Relaxed structures from a DFT study of the ligand transfer F* + AlCl(CH3)2 → Cl* + AlF(CH3)2, which hands Cl to a top La atom (originally bonded to 9 F) on LaF3(0001)

They can include metastable forms and reference structures, such as a clean host or a free molecule. Learned potentials proposed many of the starting structures, and made any amorphous part.

A slab (AlC2ClF81H6La27), relaxed in r2SCAN+rVV10 with the first 24 atoms held:
118
Lattice="12.3864 0 0 6.1932 10.727 0 0 0 27.5" pbc="T T F"
F 9.851 0.834 6.003
F 6.738 0.966 6.004
F 1.99 1.778 6.003
F 3.66 4.408 6.004
F 12.938 4.535 6
F 8.18 5.353 6.004
F 9.845 7.982 6
F 6.738 8.114 6.003
F 14.376 8.937 6
F 10.323 3.577 6.57
F 16.513 7.152 6.57
F 10.322 10.725 6.57
F 0 0 7.025
F 6.193 3.575 7.03
F 12.386 7.151 7.018
La 8.314 2.275 7.205
La 4.007 2.389 7.205
La 12.455 2.486 7.204
La 14.505 5.848 7.205
La 10.198 5.968 7.205
La 6.259 6.062 7.205
La 8.312 9.424 7.204
La 16.392 9.543 7.204
La 12.455 9.638 7.205
F 14.449 3.576 8.012
F 8.259 7.151 8.012
F 14.452 10.725 8.016
F 2.274 0.903 8.414
F 5.832 1.153 8.415
F 10.471 1.514 8.41
F 8.47 4.48 8.41
F 12.028 4.727 8.4
F 4.275 5.093 8.433
F 14.665 8.056 8.405
F 5.835 8.308 8.406
F 10.464 8.676 8.41
F 8.114 2.137 9.605
F 12.668 2.377 9.611
F 3.979 2.632 9.615
F 14.282 5.73 9.602
F 6.486 5.972 9.606
F 10.207 6.215 9.601
F 8.104 9.3 9.607
F 12.661 9.511 9.603
F 16.392 9.778 9.615
F 10.315 3.576 10.349
F 4.127 0.015 10.384
F 4.131 7.134 10.373
La 6.183 1.16 10.848
La 10.28 1.227 10.837
La 12.365 4.725 10.818
La 8.301 4.796 10.829
La 6.184 8.296 10.827
La 10.288 8.382 10.838
La 14.496 8.359 10.82
F 12.382 0.003 10.926
La 2.11 1.225 10.852
F 6.201 3.587 10.853
La 4.095 4.776 10.877
F 12.387 7.153 10.938
F 14.435 3.593 11.298
F 8.262 7.163 11.271
F 14.452 10.718 11.269
F 10.407 5.68 12.045
F 14.653 6.18 12.047
F 4.257 2.18 12.087
F 12.085 2.447 12.071
F 8.431 2.637 12.066
F 5.909 5.989 12.072
F 16.611 9.217 12.078
F 12.091 9.595 12.059
F 8.453 9.773 12.067
F 10.122 0.875 13.241
F 6.575 1.179 13.234
F 12.659 4.847 13.247
F 1.884 1.512 13.252
F 8.1 5.107 13.255
F 10.187 8.059 13.267
F 6.56 8.314 13.252
F 14.25 8.551 13.266
F 3.961 4.519 13.364
F 4.118 0.048 13.689
F 10.316 3.547 13.675
F 4.15 7.122 13.739
La 14.485 6.036 14.413
La 8.366 2.366 14.48
La 12.315 2.469 14.481
La 10.287 5.823 14.452
La 6.201 6.086 14.471
La 16.467 9.418 14.473
La 8.377 9.57 14.467
La 12.292 9.641 14.46
La 4.066 2.294 14.573
F 18.561 10.718 14.637
F 6.194 3.623 14.677
F 12.355 7.165 14.762
F 14.41 3.653 15.025
F 8.293 7.163 15.065
F 14.46 10.687 15.051
F 5.749 0.944 15.621
F 8.758 4.397 15.646
F 2.437 0.862 15.656
F 10.383 1.734 15.66
F 11.834 4.509 15.671
F 14.943 7.979 15.687
F 5.68 8.133 15.668
F 10.364 9.006 15.684
F 4.118 5.444 15.829
H 7.055 5.062 17.074
Cl 4.229 2.96 17.524
H 6.551 6.707 17.534
Al 4.461 5.156 17.578
C 6.36 5.641 17.696
H 14.427 5.653 18.239
H 15.415 7.101 18.419
C 15.41 6.017 18.561
H 6.7 5.435 18.717
H 15.464 5.829 19.636

A slab (AlC2ClF81H6La27), relaxed in r2SCAN+rVV10 with the first 24 atoms held:
118
Lattice="12.3864 0 0 6.1932 10.727 0 0 0 27.5" pbc="T T F"
F 9.851 0.834 6.003
F 6.738 0.966 6.004
F 1.99 1.778 6.003
F 3.66 4.408 6.004
F 12.938 4.535 6
F 8.18 5.353 6.004
F 9.845 7.982 6
F 6.738 8.114 6.003
F 14.376 8.937 6
F 10.323 3.577 6.57
F 16.513 7.152 6.57
F 10.322 10.725 6.57
F 0 0 7.025
F 6.193 3.575 7.03
F 12.386 7.151 7.018
La 8.314 2.275 7.205
La 4.007 2.389 7.205
La 12.455 2.486 7.204
La 14.505 5.848 7.205
La 10.198 5.968 7.205
La 6.259 6.062 7.205
La 8.312 9.424 7.204
La 16.392 9.543 7.204
La 12.455 9.638 7.205
F 8.26 0 8.024
F 14.449 3.576 8.02
F 8.258 7.152 8.02
F 2.286 0.907 8.411
F 5.832 1.143 8.415
F 10.459 1.519 8.408
F 8.478 4.485 8.401
F 12.031 4.72 8.403
F 4.264 5.096 8.432
F 14.673 8.06 8.407
F 5.834 8.297 8.401
F 10.455 8.679 8.41
F 8.086 2.167 9.605
F 12.662 2.344 9.609
F 4.008 2.64 9.615
F 14.269 5.743 9.608
F 6.48 5.94 9.598
F 10.222 6.22 9.598
F 8.079 9.323 9.603
F 12.659 9.489 9.602
F 16.424 9.785 9.615
F 10.318 3.575 10.329
F 4.129 0.009 10.367
F 4.123 7.133 10.356
La 2.112 1.21 10.849
La 10.287 1.232 10.838
La 12.361 4.729 10.827
La 8.304 4.782 10.816
La 6.171 8.303 10.819
La 14.491 8.347 10.831
La 10.29 8.381 10.839
La 6.175 1.162 10.851
La 4.086 4.78 10.877
F 12.381 0.003 11.002
F 6.195 3.59 10.951
F 12.383 7.153 10.984
F 14.432 3.584 11.294
F 8.252 7.158 11.26
F 14.453 10.721 11.266
F 10.374 5.667 12.039
F 5.901 6.045 12.049
F 4.2 2.156 12.083
F 12.086 2.501 12.062
F 8.469 2.598 12.061
F 14.668 6.15 12.063
F 16.567 9.2 12.074
F 12.099 9.63 12.054
F 8.487 9.734 12.058
F 10.243 0.88 13.246
F 6.524 1.25 13.241
F 1.819 1.403 13.246
F 8.067 5.042 13.229
F 6.504 8.384 13.248
F 12.624 4.919 13.261
F 10.257 8.05 13.265
F 14.204 8.494 13.268
F 4.046 4.524 13.371
F 4.125 0.04 13.686
F 10.303 3.551 13.674
F 4.127 7.118 13.736
La 6.186 6.069 14.417
La 8.352 2.396 14.48
La 12.285 2.434 14.469
La 10.299 5.819 14.451
La 14.478 6.043 14.455
La 16.499 9.409 14.471
La 8.373 9.584 14.463
La 12.285 9.625 14.461
La 4.092 2.282 14.571
F 6.2 3.619 14.753
F 18.561 10.704 14.785
F 14.415 3.626 14.92
F 12.358 7.161 14.856
F 8.284 7.162 14.982
F 14.466 10.698 14.954
F 5.75 0.918 15.643
F 8.724 4.449 15.643
F 2.472 0.863 15.652
F 10.338 1.753 15.67
F 11.81 4.45 15.669
F 14.973 8.035 15.685
F 5.688 8.055 15.67
F 10.343 9.001 15.68
F 4.201 5.453 15.845
H 13.628 5.054 17.099
Cl 4.109 2.964 17.519
Al 3.838 5.159 17.592
H 14.131 6.696 17.575
C 14.323 5.628 17.724
H 6.241 5.62 18.377
H 5.293 7.107 18.371
C 5.252 6.037 18.596
H 13.991 5.41 18.746
H 5.115 5.939 19.677

A slab (AlC2ClF81H6La27), relaxed in r2SCAN+rVV10 with the first 24 atoms held:
118
Lattice="12.3864 0 0 6.1932 10.727 0 0 0 27.5" pbc="T T F"
F 9.851 0.834 6.003
F 6.738 0.966 6.004
F 1.99 1.778 6.003
F 3.66 4.408 6.004
F 12.938 4.535 6
F 8.18 5.353 6.004
F 9.845 7.982 6
F 6.738 8.114 6.003
F 14.376 8.937 6
F 10.323 3.577 6.57
F 16.513 7.152 6.57
F 10.322 10.725 6.57
F 0 0 7.025
F 6.193 3.575 7.03
F 12.386 7.151 7.018
La 8.314 2.275 7.205
La 4.007 2.389 7.205
La 12.455 2.486 7.204
La 14.505 5.848 7.205
La 10.198 5.968 7.205
La 6.259 6.062 7.205
La 8.312 9.424 7.204
La 16.392 9.543 7.204
La 12.455 9.638 7.205
F 2.06 3.57 8.012
F 8.254 7.158 8.015
F 14.458 10.724 8.006
F 2.277 0.896 8.404
F 5.845 1.166 8.431
F 10.465 1.522 8.409
F 8.456 4.473 8.406
F 12.022 4.721 8.418
F 4.279 5.086 8.393
F 14.664 8.055 8.412
F 5.837 8.309 8.413
F 10.468 8.671 8.416
F 8.135 2.119 9.617
F 12.646 2.331 9.608
F 3.968 2.62 9.606
F 14.314 5.703 9.583
F 6.465 5.966 9.603
F 10.159 6.2 9.598
F 8.095 9.329 9.634
F 12.692 9.555 9.602
F 16.403 9.791 9.619
F 4.156 0 10.367
F 10.309 3.584 10.403
F 16.504 7.145 10.362
La 2.119 1.193 10.825
La 10.296 1.227 10.84
F 6.181 3.566 10.805
La 12.385 4.726 10.844
La 4.081 4.787 10.796
La 8.284 4.793 10.825
F 12.385 7.155 10.796
La 6.168 8.287 10.841
La 10.292 8.368 10.845
La 14.483 8.364 10.833
La 6.213 1.138 10.883
F 6.2 10.712 10.995
F 14.435 3.553 11.226
F 8.25 7.178 11.261
F 14.475 10.717 11.322
F 14.567 6.191 12.021
F 4.261 2.081 12.089
F 12.081 2.453 12.066
F 8.357 2.603 12.079
F 10.474 5.745 12.056
F 5.895 5.952 12.067
F 16.597 9.212 12.079
F 12.11 9.545 12.056
F 8.555 9.815 12.12
F 3.719 4.43 13.15
F 8.151 5.225 13.179
F 10.218 0.899 13.27
F 1.89 1.52 13.273
F 12.698 4.756 13.281
F 10.221 8.086 13.294
F 6.55 8.378 13.261
F 14.27 8.51 13.293
F 6.564 1.052 13.373
F 10.244 3.581 13.665
F 4.189 7.07 13.673
F 4.226 0.1 13.906
F 6.163 3.568 14.244
La 14.579 5.973 14.43
La 8.344 2.335 14.486
La 3.96 2.433 14.465
La 12.237 2.473 14.471
La 10.237 5.851 14.462
La 6.215 6.02 14.481
La 16.525 9.36 14.475
La 12.346 9.502 14.512
La 8.411 9.611 14.511
F 12.382 7.08 14.713
F 6.197 10.724 14.771
F 14.522 10.638 15.008
F 14.336 3.61 15.113
F 8.281 7.204 15.075
F 4.258 5.052 15.537
F 8.461 4.482 15.571
F 2.526 0.932 15.71
F 10.336 1.804 15.705
F 11.685 4.473 15.695
F 15.081 7.878 15.684
F 5.677 8.029 15.692
F 10.328 8.939 15.71
Cl 6.011 1.508 16.475
F 12.83 9.315 16.877
H 9.009 0.554 17.825
Al 12.754 10.557 18.089
H 10.269 10.277 18.531
C 8.343 0.345 18.668
C 11.151 10.385 19.168
H 8.333 1.24 19.296
H 15.007 10.279 19.257
H 4.793 0.522 19.816
H 11.189 9.503 19.816

A slab (AlC2ClF81H6La27), relaxed in r2SCAN+rVV10 with the first 24 atoms held:
118
Lattice="12.3864 0 0 6.1932 10.727 0 0 0 27.5" pbc="T T F"
F 9.851 0.834 6.003
F 6.738 0.966 6.004
F 1.99 1.778 6.003
F 3.66 4.408 6.004
F 12.938 4.535 6
F 8.18 5.353 6.004
F 9.845 7.982 6
F 6.738 8.114 6.003
F 14.376 8.937 6
F 10.323 3.577 6.57
F 16.513 7.152 6.57
F 10.322 10.725 6.57
F 0 0 7.025
F 6.193 3.575 7.03
F 12.386 7.151 7.018
La 8.314 2.275 7.205
La 4.007 2.389 7.205
La 12.455 2.486 7.204
La 14.505 5.848 7.205
La 10.198 5.968 7.205
La 6.259 6.062 7.205
La 8.312 9.424 7.204
La 16.392 9.543 7.204
La 12.455 9.638 7.205
F 14.449 3.576 8.011
F 8.259 7.152 8.012
F 14.452 10.725 8.015
F 2.274 0.901 8.416
F 5.83 1.154 8.416
F 10.472 1.514 8.409
F 8.469 4.479 8.411
F 12.027 4.728 8.401
F 4.276 5.093 8.433
F 14.664 8.055 8.406
F 5.834 8.309 8.408
F 10.465 8.677 8.411
F 8.117 2.133 9.604
F 12.668 2.38 9.611
F 3.974 2.633 9.616
F 14.284 5.727 9.602
F 6.488 5.976 9.607
F 10.204 6.215 9.601
F 8.106 9.296 9.608
F 12.664 9.514 9.604
F 16.389 9.777 9.616
F 4.128 0.015 10.387
F 10.314 3.576 10.352
F 4.131 7.133 10.375
La 6.185 1.16 10.848
La 10.28 1.227 10.835
F 6.201 3.587 10.84
La 12.364 4.724 10.819
La 8.3 4.797 10.829
La 6.185 8.296 10.827
La 10.287 8.382 10.838
La 14.496 8.36 10.821
F 12.382 0.003 10.914
La 2.11 1.225 10.851
La 4.094 4.776 10.876
F 12.387 7.153 10.932
F 14.435 3.592 11.3
F 8.262 7.163 11.274
F 14.453 10.718 11.271
F 10.41 5.682 12.046
F 14.648 6.182 12.047
F 4.264 2.182 12.088
F 12.085 2.44 12.071
F 8.422 2.638 12.064
F 5.91 5.982 12.074
F 16.616 9.217 12.079
F 12.091 9.588 12.059
F 8.448 9.776 12.067
F 10.118 0.874 13.24
F 6.579 1.169 13.233
F 12.659 4.839 13.248
F 1.888 1.515 13.254
F 8.102 5.111 13.256
F 10.181 8.059 13.269
F 6.561 8.312 13.255
F 14.254 8.556 13.266
F 3.954 4.517 13.364
F 4.119 0.048 13.689
F 10.313 3.546 13.671
F 4.149 7.119 13.739
La 14.484 6.033 14.413
La 8.366 2.363 14.478
La 12.315 2.47 14.482
La 10.284 5.82 14.452
La 6.201 6.085 14.473
La 16.465 9.415 14.473
La 8.379 9.568 14.467
La 12.294 9.643 14.461
La 4.062 2.294 14.574
F 18.561 10.716 14.636
F 6.193 3.621 14.668
F 12.354 7.165 14.758
F 14.407 3.651 15.031
F 8.291 7.163 15.071
F 14.462 10.687 15.056
F 5.751 0.949 15.62
F 8.752 4.393 15.647
F 2.437 0.859 15.657
F 10.383 1.737 15.66
F 11.828 4.508 15.67
F 14.942 7.977 15.688
F 5.674 8.128 15.671
F 10.366 9.011 15.685
F 4.115 5.441 15.831
H 7.041 5.09 17.09
Cl 4.226 2.957 17.527
Al 4.445 5.154 17.583
H 6.515 6.726 17.556
C 6.338 5.657 17.714
H 14.405 5.628 18.253
H 15.377 7.091 18.406
C 15.386 6.009 18.561
H 6.678 5.451 18.735
H 15.45 5.838 19.64

A slab (AlC2ClF81H6La27), relaxed in r2SCAN+rVV10 with the first 24 atoms held:
118
Lattice="12.3864 0 0 6.1932 10.727 0 0 0 27.5" pbc="T T F"
F 9.851 0.834 6.003
F 6.738 0.966 6.004
F 1.99 1.778 6.003
F 3.66 4.408 6.004
F 12.938 4.535 6
F 8.18 5.353 6.004
F 9.845 7.982 6
F 6.738 8.114 6.003
F 14.376 8.937 6
F 10.323 3.577 6.57
F 16.513 7.152 6.57
F 10.322 10.725 6.57
F 0 0 7.025
F 6.193 3.575 7.03
F 12.386 7.151 7.018
La 8.314 2.275 7.205
La 4.007 2.389 7.205
La 12.455 2.486 7.204
La 14.505 5.848 7.205
La 10.198 5.968 7.205
La 6.259 6.062 7.205
La 8.312 9.424 7.204
La 16.392 9.543 7.204
La 12.455 9.638 7.205
F 14.449 3.577 8.011
F 8.259 7.151 8.012
F 14.452 10.725 8.015
F 2.273 0.902 8.415
F 5.831 1.154 8.416
F 10.472 1.513 8.409
F 8.469 4.48 8.412
F 12.027 4.728 8.4
F 4.276 5.093 8.433
F 14.664 8.056 8.406
F 5.835 8.309 8.407
F 10.465 8.677 8.411
F 8.118 2.132 9.605
F 12.669 2.381 9.612
F 3.974 2.632 9.615
F 14.284 5.728 9.602
F 6.487 5.976 9.606
F 10.205 6.215 9.601
F 8.106 9.297 9.607
F 12.663 9.514 9.604
F 16.389 9.776 9.616
F 4.128 0.015 10.387
F 10.314 3.576 10.352
F 4.131 7.134 10.376
La 6.185 1.16 10.848
La 10.28 1.227 10.837
F 6.201 3.587 10.835
La 12.364 4.724 10.818
La 8.3 4.798 10.83
La 6.186 8.297 10.827
La 10.288 8.382 10.839
La 14.497 8.36 10.822
F 12.382 0.003 10.913
La 2.11 1.226 10.851
La 4.095 4.775 10.875
F 12.387 7.153 10.932
F 14.435 3.593 11.299
F 8.262 7.163 11.271
F 14.452 10.718 11.271
F 10.41 5.681 12.046
F 14.65 6.183 12.048
F 4.265 2.185 12.087
F 12.084 2.442 12.071
F 8.422 2.641 12.067
F 5.91 5.979 12.074
F 16.617 9.217 12.081
F 12.091 9.59 12.06
F 8.448 9.775 12.068
F 10.111 0.875 13.238
F 6.576 1.174 13.236
F 1.89 1.523 13.25
F 12.661 4.841 13.248
F 8.104 5.113 13.259
F 10.181 8.058 13.269
F 6.569 8.303 13.25
F 14.255 8.558 13.267
F 3.953 4.518 13.366
F 4.116 0.047 13.688
F 10.316 3.545 13.674
F 4.151 7.123 13.741
La 14.486 6.034 14.413
La 8.367 2.364 14.48
La 12.318 2.468 14.482
La 10.286 5.82 14.453
La 6.203 6.087 14.473
La 16.462 9.42 14.475
La 8.376 9.565 14.468
La 12.29 9.642 14.463
La 4.062 2.294 14.572
F 18.56 10.717 14.617
F 6.194 3.623 14.671
F 12.354 7.165 14.758
F 14.409 3.652 15.031
F 8.295 7.161 15.074
F 14.456 10.688 15.058
F 5.742 0.943 15.623
F 8.76 4.391 15.648
F 2.427 0.862 15.652
F 10.386 1.725 15.657
F 11.834 4.507 15.671
F 14.941 7.979 15.688
F 5.683 8.14 15.666
F 10.365 9.008 15.686
F 4.116 5.445 15.833
H 7.058 5.053 17.076
Cl 4.23 2.957 17.524
H 6.552 6.704 17.513
Al 4.464 5.153 17.58
C 6.363 5.64 17.69
H 14.434 5.646 18.256
H 15.42 7.097 18.428
C 15.418 6.013 18.571
H 6.704 5.452 18.714
H 15.48 5.827 19.647

A slab (AlC2ClF81H6La27), relaxed in r2SCAN+rVV10 with the first 24 atoms held:
118
Lattice="12.3864 0 0 6.1932 10.727 0 0 0 27.5" pbc="T T F"
F 9.851 0.834 6.003
F 6.738 0.966 6.004
F 1.99 1.778 6.003
F 3.66 4.408 6.004
F 12.938 4.535 6
F 8.18 5.353 6.004
F 9.845 7.982 6
F 6.738 8.114 6.003
F 14.376 8.937 6
F 10.323 3.577 6.57
F 16.513 7.152 6.57
F 10.322 10.725 6.57
F 0 0 7.025
F 6.193 3.575 7.03
F 12.386 7.151 7.018
La 8.314 2.275 7.205
La 4.007 2.389 7.205
La 12.455 2.486 7.204
La 14.505 5.848 7.205
La 10.198 5.968 7.205
La 6.259 6.062 7.205
La 8.312 9.424 7.204
La 16.392 9.543 7.204
La 12.455 9.638 7.205
F 14.446 3.57 8.012
F 8.254 7.158 8.015
F 14.458 10.724 8.005
F 2.277 0.896 8.404
F 5.845 1.166 8.431
F 10.466 1.522 8.409
F 8.456 4.473 8.406
F 12.022 4.721 8.418
F 4.279 5.086 8.393
F 14.665 8.055 8.412
F 5.838 8.31 8.412
F 10.468 8.671 8.417
F 8.136 2.118 9.616
F 12.647 2.332 9.608
F 3.967 2.62 9.607
F 14.314 5.702 9.584
F 6.465 5.968 9.604
F 10.158 6.2 9.598
F 8.095 9.329 9.634
F 12.693 9.556 9.602
F 16.403 9.791 9.619
F 4.157 0 10.368
F 10.31 3.585 10.402
F 16.504 7.146 10.361
La 2.12 1.194 10.824
La 10.297 1.228 10.84
F 6.181 3.567 10.802
La 12.385 4.726 10.845
La 4.081 4.788 10.796
La 8.284 4.794 10.824
F 12.386 7.155 10.795
La 6.168 8.288 10.841
La 10.292 8.368 10.845
La 14.483 8.365 10.834
La 6.214 1.138 10.884
F 6.2 10.713 10.995
F 14.435 3.554 11.226
F 8.249 7.178 11.26
F 14.476 10.718 11.322
F 14.568 6.193 12.021
F 4.262 2.082 12.089
F 12.081 2.454 12.067
F 8.356 2.604 12.079
F 10.473 5.746 12.054
F 5.894 5.952 12.067
F 16.598 9.212 12.079
F 12.113 9.544 12.056
F 8.555 9.815 12.12
F 3.718 4.43 13.15
F 8.151 5.227 13.178
F 10.216 0.899 13.27
F 1.891 1.523 13.272
F 12.698 4.759 13.281
F 10.223 8.087 13.294
F 6.551 8.377 13.26
F 14.272 8.51 13.296
F 6.564 1.052 13.373
F 10.244 3.581 13.664
F 4.19 7.071 13.673
F 4.225 0.101 13.906
F 6.163 3.569 14.245
La 14.58 5.974 14.431
La 8.344 2.335 14.485
La 3.959 2.433 14.465
La 12.238 2.474 14.472
La 10.238 5.85 14.462
La 6.217 6.021 14.481
La 16.524 9.36 14.476
La 12.344 9.502 14.513
La 8.409 9.611 14.511
F 12.383 7.081 14.716
F 6.197 10.725 14.766
F 14.521 10.638 15.008
F 14.336 3.612 15.114
F 8.283 7.205 15.075
F 4.258 5.055 15.537
F 8.461 4.484 15.57
F 2.523 0.933 15.708
F 10.337 1.805 15.704
F 11.686 4.473 15.695
F 15.085 7.877 15.687
F 5.682 8.033 15.691
F 10.327 8.942 15.71
Cl 6.011 1.505 16.476
F 12.833 9.314 16.876
H 9.039 0.557 17.766
Al 12.788 10.56 18.085
C 8.392 0.345 18.623
H 10.318 10.259 18.593
H 15.068 10.274 19.197
C 11.214 10.396 19.205
H 8.399 1.236 19.256
H 4.859 0.55 19.832
H 11.279 9.535 19.877

A slab (ClF80La27), relaxed in r2SCAN+rVV10 with the first 24 atoms held:
108
Lattice="12.3864 0 0 6.1932 10.727 0 0 0 27.5" pbc="T T F"
F 9.851 0.834 6.003
F 6.738 0.966 6.004
F 1.99 1.778 6.003
F 3.66 4.408 6.004
F 12.938 4.535 6
F 8.18 5.353 6.004
F 9.845 7.982 6
F 6.738 8.114 6.003
F 14.376 8.937 6
F 10.323 3.577 6.57
F 16.513 7.152 6.57
F 10.322 10.725 6.57
F 0 0 7.025
F 6.193 3.575 7.03
F 12.386 7.151 7.018
La 8.314 2.275 7.205
La 4.007 2.389 7.205
La 12.455 2.486 7.204
La 14.505 5.848 7.205
La 10.198 5.968 7.205
La 6.259 6.062 7.205
La 8.312 9.424 7.204
La 16.392 9.543 7.204
La 12.455 9.638 7.205
F 8.261 0.003 8.03
F 2.063 3.573 8.038
F 8.254 7.151 8.038
F 2.299 0.924 8.401
F 5.841 1.126 8.41
F 10.44 1.522 8.41
F 8.491 4.491 8.401
F 12.041 4.704 8.389
F 4.243 5.101 8.415
F 14.679 8.076 8.404
F 5.834 8.28 8.407
F 10.445 8.687 8.41
F 8.055 2.199 9.618
F 12.633 2.294 9.604
F 4.087 2.644 9.613
F 14.249 5.792 9.606
F 6.443 5.859 9.599
F 10.277 6.223 9.584
F 8.047 9.371 9.593
F 12.655 9.476 9.612
F 16.446 9.793 9.63
F 4.124 0.003 10.347
F 10.319 3.578 10.311
F 4.134 7.142 10.326
La 2.1 1.188 10.828
La 6.162 1.158 10.848
La 10.309 1.242 10.843
La 12.355 4.746 10.806
La 8.293 4.765 10.821
La 6.167 8.318 10.832
La 14.497 8.333 10.837
La 10.305 8.373 10.838
La 4.121 4.797 10.86
F 12.391 7.167 11.019
F 6.205 3.571 11.091
F 18.562 10.725 11.051
F 14.443 3.584 11.2
F 8.249 7.152 11.19
F 8.266 0 11.269
F 10.277 5.676 12.016
F 8.53 9.638 12.042
F 4.097 2.112 12.088
F 8.563 2.558 12.076
F 12.118 2.588 12.072
F 14.769 6.108 12.082
F 5.944 6.152 12.056
F 16.503 9.142 12.108
F 12.094 9.703 12.068
F 1.597 1.097 13.174
F 12.516 5.256 13.153
F 10.407 0.86 13.279
F 6.452 1.369 13.269
F 4.383 4.487 13.291
F 8.034 4.917 13.258
F 10.385 8.065 13.278
F 14.108 8.408 13.274
F 6.414 8.519 13.283
F 4.095 0.078 13.704
F 10.396 3.567 13.711
F 4.09 7.048 13.841
F 14.417 3.589 14.338
La 10.354 5.845 14.427
La 6.158 6.004 14.449
La 12.327 2.339 14.488
La 4.194 2.361 14.516
La 8.42 2.437 14.473
La 14.363 6.064 14.482
La 16.518 9.355 14.508
La 8.332 9.65 14.452
La 12.248 9.644 14.476
F 8.285 7.174 14.832
F 6.335 3.575 14.919
F 14.467 10.723 14.855
F 6.152 10.656 15.043
F 12.305 7.238 15.052
F 2.415 1.119 15.579
F 12.134 4.516 15.553
F 5.685 0.917 15.709
F 10.343 1.803 15.719
F 8.876 4.486 15.68
F 5.687 7.967 15.706
F 14.914 8.072 15.706
F 10.256 9.089 15.699
Cl 3.999 4.938 16.293
